Monoclinic Tl2SnF2Br2Cl2 from first principles

This crystal was modelled from Tl2SnF2Cl4 (C2/m; itself a constructed crystal) by replacing 50% of the Cl by Br in an ordered pattern.

VASP relaxed the cell in r2SCAN+rVV10, with PBE PAW potentials (F, Cl, Br, Sn_d, Tl_d), a 520 eV cutoff, Gaussian smearing of 0.02 eV. That geometry also served for the hybrid HSE06 (VASP). A copy was also relaxed with rev-vdW-DF2 (VASP).

Computing times, on virtual CPUs of a shared Intel Xeon server
Method | k-points | One run
r2SCAN+rVV10 (VASP) | 5×5×5 | 3.4 min on 12 CPUs
rev-vdW-DF2 (VASP) | 5×5×5 | 3.5 min on 12 CPUs
LAK (VASP) | 5×5×5 | 11 min on 2 CPUs
HLE17 (VASP) | 5×5×5 | 5.9 min on 4 CPUs
r2SCANh (VASP) | 3×3×3 | 2.3 min on 16 CPUs
HSE06 (VASP) | 3×3×3 | 3.3 min on 16 CPUs
One run is the wall time to compute the 9-atom cell from scratch, at fixed geometry with those k-points, plus any analysis of its bands, orbitals and charges, which differs between methods.

Spin-orbit coupling is left out of the properties listed below, though the crystal holds Tl. The formation energy's elemental references include the Br2 molecule.

The crystal is monoclinic (C2/m). Its primitive cell in extended XYZ format, in Å:
9
Lattice="0.5519 -6.6454 -0.0804 -6.6682 -0.0178 -0.0804 3.0249 3.2954 -5.1249" pbc="T T T"
F 0.208 0.227 -2.039
F -3.299 -3.594 -3.247
Br 0.153 -3.243 -2.643
Br -3.244 -0.125 -2.643
Cl 1.167 1.272 -4.95
Cl -4.259 -4.639 -0.336
Sn 1.512 1.648 -2.562
Tl -0.962 -5.255 -0.08
Tl -5.154 -1.408 -0.08

Sn has 2 Br at 2.59, 2 Cl at 2.44 and 2 F at 2.00 Å.

Band gap (eV): r2SCAN+rVV10 gives 2.83, HSE06 gives 3.44, rev-vdW-DF2 gives 2.21
Formation energy (eV/atom): r2SCAN+rVV10 gives −1.611, rev-vdW-DF2 gives −1.490
Volume per atom (Å³): r2SCAN+rVV10 gives 25.63, rev-vdW-DF2 gives 26.29
Harmonic-mean electron mass (m_e): r2SCAN+rVV10 gives 0.707
Harmonic-mean hole mass (m_e): r2SCAN+rVV10 gives 0.73

In r2SCAN+rVV10 the gap is indirect; the valence edge is mainly Br p and Tl s.